Relaxed structures from a DFT study of interstitial H in amorphous In-Ga-Zn oxide (In:Ga:Zn = 2:1:2)

They can include metastable forms and reference structures, such as a clean host or a free molecule. Learned potentials proposed many of the starting structures, and made any amorphous part.

A periodic cell (Ga14HIn28O91Zn28, charge -1), relaxed in HSE06:
162
Lattice="12.7228 0 0 0 12.7228 0 0 0 12.7228" pbc="T T T"
Ga 4.744 10.692 0.041
Zn 8.953 0.654 0.099
O 4.928 8.814 0.089
Zn 5.94 5.49 0.155
Zn 0.804 6.817 0.221
O 5.465 0.835 0.397
Ga 2.033 12.56 0.379
In 8.156 3.44 0.534
O 3.335 3.873 0.508
O 12.565 2.548 0.569
Ga 1.651 2.846 0.635
In 8.493 7.044 0.606
Zn 1.304 9.724 0.723
O 2.993 10.996 0.681
O 7.819 9.015 0.844
O 6.176 3.796 0.874
O 8.047 11.919 0.897
Ga 11.478 12.19 1.135
O 12.411 8.125 1.164
O 2.605 1.353 1.255
O 8.917 5.128 1.31
O 10.616 10.498 1.284
In 4.654 2.437 1.363
O 0.568 12.047 1.441
Ga 8.758 10.411 1.518
O 6.415 6.694 1.591
O 2.466 6.865 1.561
O 8.023 1.806 1.768
O 5.451 10.911 1.815
In 6.533 0.115 2.042
Zn 3.035 5.078 2.048
In 5.999 8.768 1.964
O 10.617 0.64 2.256
Zn 11.733 2.305 2.258
O 1.524 3.875 2.329
O 9.645 7.508 2.45
Ga 11.466 7.813 2.688
O 1.733 9.554 2.728
Zn 3.62 10.741 2.768
Ga 2.602 7.957 3.06
O 5.127 1.561 3.204
In 9.803 5.357 3.15
Zn 1.209 12.69 3.162
O 4.247 8.759 3.313
O 10.485 3.376 3.372
O 4.322 5.052 3.433
O 11.737 6.155 3.411
O 8.753 10.296 3.368
In 9.105 1.665 3.504
In 6.229 5.931 3.548
O 0.305 1.658 3.733
O 6.809 8.076 3.817
Zn 10.619 10.86 3.846
O 7.511 0.264 3.932
Ga 1.323 3.191 3.975
Zn 8.706 8.328 3.977
O 11.642 9.092 4.001
O 2.907 12.111 3.954
O 12.329 11.79 4.092
Zn 0.646 10.151 4.202
O 8.045 5.323 4.251
Zn 3.614 1.184 4.474
O 2.034 7.093 4.621
Zn 6.289 1.63 4.899
Zn 0.116 6.109 4.962
Zn 3.451 5.607 5.073
O 5.831 10.699 5.076
In 7.819 11.298 5.082
O 2.582 2.673 5.183
O 0.315 4.206 5.169
O 10.177 1.458 5.259
Zn 11.164 3.394 5.317
In 5.468 8.612 5.315
In 12.051 0.681 5.378
O 7.724 2.715 5.498
O 5.251 6.428 5.487
O 9.426 7.763 5.637
O 9.796 10.787 5.674
O 4.888 0.841 6.029
Zn 8.308 4.526 6.008
In 11.128 8.846 6.079
O 0.672 9.953 6.144
In 4.218 11.46 6.172
O 3.715 9.189 6.431
O 10.163 4.478 6.509
O 12.515 7.28 6.469
In 1.79 8.256 6.457
Zn 8.816 1.672 6.705
O 2.686 5.226 6.821
O 8.027 12.557 6.84
O 12.307 2.268 6.952
In 1.384 3.482 6.964
Zn 8.217 7.467 7.04
O 2.651 12.408 7.05
O 11.789 12.387 7.124
O 6.586 8.587 7.157
In 5.564 5.457 7.28
O 7.601 5.645 7.589
In 0.954 11.516 7.661
In 9.916 11.466 7.675
O 5.194 3.523 7.761
In 4.151 1.585 7.876
O 10.609 9.53 7.932
O 5.26 11.179 8.048
Ga 6.813 12.171 8.216
O 9.837 2.033 8.341
O 0.112 4.773 8.336
In 10.825 3.949 8.375
Zn 12.515 6.708 8.378
O 1.711 7.521 8.428
In 4.7 8.89 8.388
Ga 11.653 1.179 8.504
O 2.376 2.541 8.521
Ga 2.837 6.054 8.475
O 4.528 6.741 8.498
O 6.201 1.051 8.869
O 8.125 11.038 8.927
Zn 7.521 9.229 8.997
O 0.558 0.494 9.141
O 8.832 7.769 9.054
Zn 6.375 3.097 9.194
O 0.289 10.465 9.235
O 3.079 9.754 9.407
Ga 10.433 8.682 9.532
O 10.632 12.469 9.46
O 10.406 5.516 9.684
In 8.321 5.797 9.731
Zn 3.936 11.408 9.702
O 3.699 0.606 9.754
O 8.009 3.76 9.827
O 12.026 7.827 9.895
O 11.832 2.707 9.991
O 2.487 5.167 9.993
O 5.979 8.903 9.983
Ga 1.995 1.293 10.057
Zn 8.88 2.032 10.146
In 1.262 8.929 10.145
In 0.687 4.144 10.281
Zn 9.104 11.664 10.568
In 12.373 11.844 10.676
O 5.295 2.859 10.831
O 10.034 9.943 10.856
O 7.958 0.473 10.977
In 5.754 0.777 11.046
In 3.793 4.146 11.177
O 5.167 11.497 11.235
O 1.929 2.788 11.32
Zn 5.87 7.641 11.29
O 1.474 0.039 11.426
Ga 10.965 5.722 11.491
O 7.378 6.36 11.573
O 0.075 5.524 11.745
O 4.543 6.125 11.743
Zn 11.398 2.113 11.84
O 1.852 8.217 12.007
O 0.11 10.209 11.957
O 9.464 2.392 12.062
O 10.209 7.303 12.114
O 11.08 0.078 12.162
H 10.336 4.498 12.191
In 11.158 9.125 12.432
Zn 3.491 7.495 12.614

A periodic cell (Ga14HIn28O91Zn28, charge -1), relaxed in r2SCAN:
162
Lattice="12.7228 0 0 0 12.7228 0 0 0 12.7228" pbc="T T T"
O 4.92 9.106 0.028
Zn 5.926 5.563 0.066
Zn 8.967 0.811 0.208
Ga 4.778 11.174 0.221
Zn 0.946 6.778 0.303
O 5.303 0.586 0.366
In 8.143 3.672 0.414
Ga 1.978 12.642 0.382
O 12.559 2.574 0.546
O 3.319 3.867 0.48
Ga 1.637 2.905 0.656
In 8.577 6.948 0.691
Zn 1.426 9.722 0.724
O 7.901 8.997 0.797
O 3.005 11.147 0.774
O 6.124 3.858 0.941
O 8.064 11.968 0.882
O 12.506 8.135 1.165
Ga 11.47 12.287 1.156
O 2.585 1.402 1.296
In 4.675 2.406 1.286
O 9.345 5.058 1.303
O 10.64 10.578 1.361
O 2.591 6.865 1.524
Ga 8.755 10.439 1.5
O 0.553 12.1 1.456
O 6.456 6.704 1.554
O 7.973 1.921 1.707
In 6.043 8.797 1.876
Zn 3.122 5.065 2.037
O 5.506 10.982 1.957
In 6.589 0.176 2.085
O 10.537 0.778 2.155
Zn 11.724 2.386 2.247
O 1.519 3.95 2.324
O 9.709 7.525 2.492
Ga 11.541 7.801 2.678
O 1.817 9.563 2.712
Zn 3.665 10.729 2.859
Ga 2.675 7.934 3.038
O 5.139 1.554 3.17
In 9.928 5.358 3.23
Zn 1.26 12.707 3.168
O 4.311 8.76 3.284
O 11.869 6.159 3.395
O 8.758 10.296 3.352
In 9.043 1.817 3.516
O 10.576 3.373 3.498
O 4.334 5.047 3.474
In 6.252 5.922 3.538
O 0.331 1.661 3.681
O 6.855 8.079 3.77
Zn 10.633 10.826 3.794
O 7.532 0.296 3.962
Ga 1.32 3.216 3.959
Zn 8.736 8.322 4
O 11.7 9.099 3.97
O 12.337 11.779 4.022
Zn 0.68 10.15 4.144
O 2.93 12.099 4.081
O 8.088 5.277 4.184
Zn 3.627 1.262 4.419
O 2.101 7.108 4.611
Zn 6.279 1.627 4.923
Zn 0.249 6.114 4.939
O 5.863 10.688 5.049
In 7.857 11.286 5.063
O 10.13 1.35 5.229
O 2.595 2.697 5.162
O 0.323 4.213 5.174
Zn 3.524 5.572 5.153
In 12.023 0.657 5.31
In 5.506 8.587 5.281
O 7.767 2.696 5.411
Zn 11.216 3.358 5.433
O 5.309 6.42 5.51
O 9.489 7.749 5.643
O 9.848 10.73 5.662
O 4.842 0.857 6.014
Zn 8.309 4.533 5.978
In 11.178 8.873 6.057
O 0.682 9.957 6.096
In 4.218 11.484 6.081
O 12.575 7.295 6.429
In 1.851 8.267 6.447
O 3.737 9.262 6.399
O 10.15 4.406 6.571
Zn 8.815 1.642 6.671
O 2.529 5.285 6.801
O 12.366 2.185 6.869
O 8.064 12.488 6.862
In 1.346 3.491 6.977
Zn 8.309 7.513 7.093
O 11.768 12.34 7.082
O 6.653 8.597 7.17
In 5.691 5.592 7.445
O 7.756 5.69 7.456
O 2.808 12.114 7.454
In 0.884 11.489 7.606
O 5.274 3.557 7.686
In 9.895 11.423 7.683
In 4.283 1.699 7.902
O 10.659 9.49 7.966
O 5.3 11.163 8
O 4.323 6.965 8.197
Ga 6.863 12.111 8.244
O 9.883 1.854 8.276
Zn 12.519 6.7 8.281
In 4.842 8.975 8.308
O 12.678 4.765 8.37
Ga 11.668 1.149 8.457
O 2.405 2.517 8.49
In 10.542 3.907 8.526
Ga 2.762 6.106 8.45
O 1.628 7.605 8.486
O 6.257 1.025 8.837
O 8.115 10.935 9.013
O 0.577 0.462 9.096
Zn 6.408 3.285 9.245
O 8.75 7.779 9.209
Zn 7.336 9.13 9.296
O 0.427 10.394 9.252
Zn 3.739 11.549 9.322
O 8.278 3.638 9.399
O 10.677 12.384 9.461
O 6.104 5.506 9.606
Ga 10.341 8.733 9.577
O 3.438 9.696 9.746
O 3.762 0.669 9.824
O 2.447 5.154 9.935
In 8.192 5.729 9.858
O 11.875 7.677 9.914
Ga 2 1.307 10.024
O 11.804 2.654 9.966
O 10.278 5.367 9.987
Zn 8.863 1.949 10.118
In 1.47 8.965 10.213
In 0.62 4.137 10.281
H 5.524 5.965 10.26
Zn 9.144 11.694 10.618
In 12.398 11.808 10.664
O 5.378 2.839 10.872
Zn 5.558 9.425 10.912
O 10.133 10.011 10.908
O 7.978 0.47 11.027
In 5.778 0.738 10.969
In 3.79 4.12 11.134
Ga 11.266 6.337 11.145
O 5.306 11.377 11.206
O 1.916 2.796 11.288
O 1.493 0.045 11.396
O 4.515 6.063 11.658
Zn 11.388 2.092 11.818
O 0.048 5.533 11.815
O 7.744 5.615 11.934
O 9.477 2.5 12.006
O 1.959 8.185 12.044
O 0.225 10.193 11.961
O 11.11 0.079 12.14
O 10.239 7.425 12.174
Zn 3.717 7.57 12.479
In 11.214 9.231 12.542

A periodic cell (Ga14HIn28O91Zn28, charge -1), relaxed in HSE06:
162
Lattice="12.7228 0 0 0 12.7228 0 0 0 12.7228" pbc="T T T"
O 4.911 9.104 0.038
Zn 5.948 5.569 0.06
Zn 8.957 0.82 0.228
Ga 4.774 11.165 0.231
Zn 0.928 6.797 0.299
O 5.317 0.606 0.369
In 8.151 3.675 0.429
Ga 1.972 12.643 0.377
O 3.319 3.853 0.49
O 12.561 2.595 0.552
Ga 1.639 2.9 0.671
In 8.581 6.96 0.69
Zn 1.413 9.732 0.725
O 7.896 8.999 0.821
O 3.001 11.155 0.773
O 6.128 3.829 0.871
O 8.059 11.975 0.907
Ga 11.465 12.282 1.14
O 12.486 8.142 1.17
O 2.583 1.397 1.288
In 4.681 2.404 1.28
O 9.329 5.07 1.306
O 10.626 10.581 1.34
O 2.58 6.869 1.528
Ga 8.749 10.446 1.513
O 0.546 12.111 1.45
O 6.46 6.706 1.562
O 7.975 1.934 1.73
In 6.036 8.794 1.874
Zn 3.118 5.068 2.042
O 5.504 10.988 1.957
In 6.584 0.184 2.086
O 10.53 0.776 2.133
Zn 11.716 2.378 2.25
O 1.528 3.942 2.336
O 9.7 7.522 2.492
Ga 11.524 7.803 2.68
O 1.81 9.56 2.717
Zn 3.658 10.733 2.858
Ga 2.675 7.94 3.036
O 5.138 1.565 3.164
In 9.918 5.354 3.221
Zn 1.249 12.71 3.164
O 4.309 8.765 3.277
O 11.842 6.168 3.409
O 8.758 10.306 3.361
In 9.042 1.813 3.523
O 10.559 3.377 3.498
O 4.348 5.081 3.466
In 6.256 5.947 3.548
O 0.319 1.663 3.689
O 6.842 8.09 3.77
Zn 10.629 10.827 3.821
O 7.526 0.293 3.958
Ga 1.312 3.21 3.965
Zn 8.728 8.325 3.995
O 11.684 9.095 3.979
O 12.337 11.783 4.035
O 2.926 12.105 4.078
O 8.086 5.289 4.18
Zn 0.664 10.143 4.151
Zn 3.632 1.255 4.428
O 2.101 7.121 4.613
Zn 6.278 1.625 4.923
Zn 0.247 6.115 4.936
O 5.868 10.69 5.068
In 7.854 11.297 5.064
O 10.14 1.342 5.216
O 2.586 2.69 5.157
O 0.326 4.213 5.177
Zn 3.534 5.592 5.153
In 12.025 0.658 5.315
In 5.505 8.594 5.281
O 7.778 2.684 5.404
Zn 11.22 3.362 5.433
O 5.316 6.428 5.516
O 9.477 7.763 5.647
O 9.829 10.728 5.673
O 4.834 0.859 6.033
Zn 8.316 4.527 5.971
In 11.169 8.857 6.06
O 0.68 9.941 6.101
In 4.228 11.482 6.093
O 12.575 7.299 6.428
In 1.851 8.269 6.445
O 3.743 9.243 6.399
O 10.148 4.377 6.591
Zn 8.835 1.636 6.669
O 2.531 5.274 6.799
O 12.378 2.175 6.862
O 8.068 12.488 6.862
In 1.355 3.479 6.97
Zn 8.296 7.505 7.093
O 11.773 12.338 7.075
O 6.64 8.587 7.157
In 5.698 5.602 7.447
O 7.749 5.682 7.447
O 2.788 12.035 7.443
In 0.862 11.466 7.607
O 5.292 3.572 7.686
In 9.901 11.419 7.68
In 4.318 1.725 7.922
O 10.677 9.497 7.96
O 5.312 11.153 7.99
O 4.326 6.949 8.205
Ga 6.868 12.108 8.24
O 9.898 1.855 8.287
Zn 12.528 6.69 8.277
In 4.849 8.956 8.296
O 12.688 4.756 8.376
Ga 2.764 6.092 8.444
Ga 11.676 1.144 8.455
O 2.419 2.496 8.459
In 10.556 3.9 8.537
O 1.641 7.601 8.478
O 6.261 1.012 8.848
O 8.126 10.941 9.002
O 0.58 0.46 9.094
O 8.755 7.776 9.201
Zn 6.405 3.321 9.267
Zn 7.346 9.136 9.295
O 0.46 10.396 9.274
Zn 3.735 11.539 9.278
O 8.278 3.642 9.417
O 10.696 12.365 9.449
O 6.125 5.524 9.609
Ga 10.341 8.733 9.564
O 3.466 9.681 9.748
O 3.76 0.656 9.798
O 2.453 5.136 9.923
In 8.205 5.73 9.864
O 11.86 7.669 9.896
Ga 2.01 1.309 10.01
O 11.812 2.663 9.972
O 10.279 5.365 9.978
Zn 8.862 1.958 10.136
In 1.506 8.962 10.2
In 0.623 4.141 10.284
H 5.537 5.958 10.264
Zn 9.157 11.699 10.604
In 12.418 11.814 10.665
O 5.327 2.824 10.835
Zn 5.518 9.444 10.903
O 10.114 9.989 10.904
O 7.98 0.472 11.036
In 5.775 0.738 10.968
Ga 11.261 6.342 11.133
In 3.775 4.121 11.152
O 5.304 11.392 11.229
O 1.917 2.799 11.275
O 1.498 0.054 11.392
O 4.512 6.049 11.669
Zn 11.389 2.097 11.826
O 0.045 5.545 11.796
O 7.763 5.639 11.933
O 9.473 2.506 12.026
O 1.952 8.19 12.032
O 0.207 10.204 11.97
O 11.124 0.08 12.126
O 10.252 7.423 12.185
Zn 3.708 7.562 12.485
In 11.206 9.237 12.532

A periodic cell (Ga14In28O91Zn28), relaxed in r2SCAN:
161
Lattice="12.7228 0 0 0 12.7228 0 0 0 12.7228" pbc="T T T"
Zn 6.013 5.659 0.132
Zn 3.618 7.48 0.075
O 4.804 9.062 0.231
Zn 9.032 0.842 0.269
O 3.34 3.931 0.285
Zn 0.897 6.754 0.316
Ga 4.856 11.328 0.325
Ga 2.006 12.638 0.344
O 5.329 0.542 0.355
In 8.152 3.672 0.419
Ga 1.662 2.934 0.53
O 12.551 2.669 0.573
In 8.652 6.938 0.697
Zn 1.444 9.73 0.744
O 7.975 9.024 0.849
O 3.053 11.168 0.813
O 6.116 3.884 0.903
O 8.064 12.025 0.895
In 4.65 2.427 1.136
Ga 11.521 12.337 1.145
O 2.624 1.431 1.179
O 12.535 8.14 1.224
O 9.326 5.022 1.418
O 10.674 10.644 1.371
Ga 8.793 10.513 1.496
O 0.599 12.113 1.452
O 6.591 6.728 1.626
O 2.49 6.82 1.612
O 7.984 1.957 1.744
Zn 3.224 5.009 1.941
In 6.113 8.82 1.891
O 5.56 11 2.03
In 6.594 0.252 2.11
O 10.549 0.86 2.067
Zn 11.739 2.466 2.272
O 1.64 3.913 2.282
O 9.751 7.518 2.471
Ga 11.563 7.792 2.731
O 1.824 9.565 2.746
Zn 3.652 10.714 2.825
O 5.13 1.641 3.094
Ga 2.656 7.923 3.085
Zn 1.27 12.715 3.182
In 9.897 5.358 3.342
O 4.314 8.729 3.271
O 11.857 6.133 3.434
O 8.816 10.39 3.359
In 9.065 1.785 3.53
O 4.335 5.217 3.45
In 6.295 5.931 3.576
O 0.358 1.698 3.672
O 10.608 3.345 3.675
O 6.904 8.109 3.804
Ga 1.399 3.232 3.926
Zn 8.79 8.444 3.875
Zn 10.667 10.902 3.906
O 7.452 0.305 3.986
O 11.684 9.096 4.023
O 12.383 11.81 4.054
O 2.964 12.102 4.075
Zn 0.654 10.139 4.17
Zn 3.674 1.294 4.35
O 8.086 5.327 4.368
O 2.093 7.133 4.679
Zn 0.274 6.176 4.938
Zn 6.278 1.638 4.965
O 9.992 0.812 5.095
O 5.881 10.653 5.096
In 7.874 11.312 5.055
O 2.644 2.696 5.154
O 0.476 4.289 5.176
Zn 3.561 5.625 5.167
In 5.439 8.583 5.178
In 11.999 0.745 5.288
O 7.864 2.612 5.379
Zn 11.382 3.579 5.521
O 9.514 7.661 5.46
O 5.362 6.438 5.591
O 9.843 10.605 5.739
O 4.837 0.81 5.982
In 4.188 11.488 5.979
Zn 8.294 4.355 6.088
In 11.09 8.824 6.127
O 0.625 9.957 6.132
O 3.695 9.243 6.33
Zn 8.096 7.132 6.489
O 12.527 7.293 6.478
In 1.784 8.286 6.493
Zn 8.907 1.497 6.597
O 10.157 4.439 6.634
O 12.368 2.24 6.805
O 2.721 5.276 6.886
O 8.058 12.405 6.873
In 1.44 3.506 6.972
O 6.715 8.539 7.103
O 11.772 12.375 7.067
O 2.828 12.028 7.434
O 5.431 3.355 7.469
In 5.586 5.43 7.539
O 7.673 5.621 7.485
In 0.869 11.516 7.591
In 9.938 11.421 7.706
In 4.285 1.655 7.877
O 10.247 9.302 8.047
O 5.317 11.04 8.024
In 4.842 8.97 8.123
O 9.902 1.788 8.209
Ga 6.863 12.047 8.247
Zn 12.499 6.641 8.309
O 4.43 6.998 8.348
O 0.053 4.742 8.372
Zn 7.972 9.095 8.437
Ga 11.681 1.163 8.467
O 2.423 2.469 8.471
Ga 2.827 6.15 8.532
O 1.634 7.582 8.513
In 10.489 3.877 8.595
O 6.25 0.943 8.809
O 8.098 10.908 9.043
O 0.584 0.45 9.088
Zn 6.479 3.142 9.181
O 0.412 10.357 9.205
Zn 3.706 11.52 9.226
O 8.365 3.579 9.378
O 10.682 12.343 9.469
O 5.959 5.087 9.627
O 8.59 7.746 9.628
O 3.461 9.599 9.671
O 3.78 0.608 9.781
Ga 10.245 8.607 9.78
O 11.779 2.657 9.925
O 10.23 5.439 9.932
In 8.029 5.672 9.865
O 11.904 7.677 9.937
Ga 2.025 1.254 10.04
O 2.606 5.096 9.966
Zn 8.887 1.889 10.138
In 0.746 4.101 10.254
In 1.276 8.87 10.258
Zn 9.141 11.634 10.653
In 12.409 11.774 10.661
In 5.802 0.645 10.934
O 5.458 2.7 10.892
O 7.994 0.415 11.014
In 4.307 4.426 10.982
O 10.188 10.018 10.983
Ga 11.273 6.267 11.136
Zn 4.582 9.451 11.159
O 1.752 2.639 11.286
O 5.285 11.279 11.26
O 1.604 12.58 11.33
Zn 11.432 2.139 11.82
O 0.089 5.515 11.769
O 4.628 6.306 11.8
O 0.241 10.141 11.95
O 9.491 2.488 12.011
O 7.807 5.575 11.972
O 11.213 0.115 12.119
O 1.966 8.178 12.064
O 10.318 7.406 12.19
In 11.229 9.232 12.63
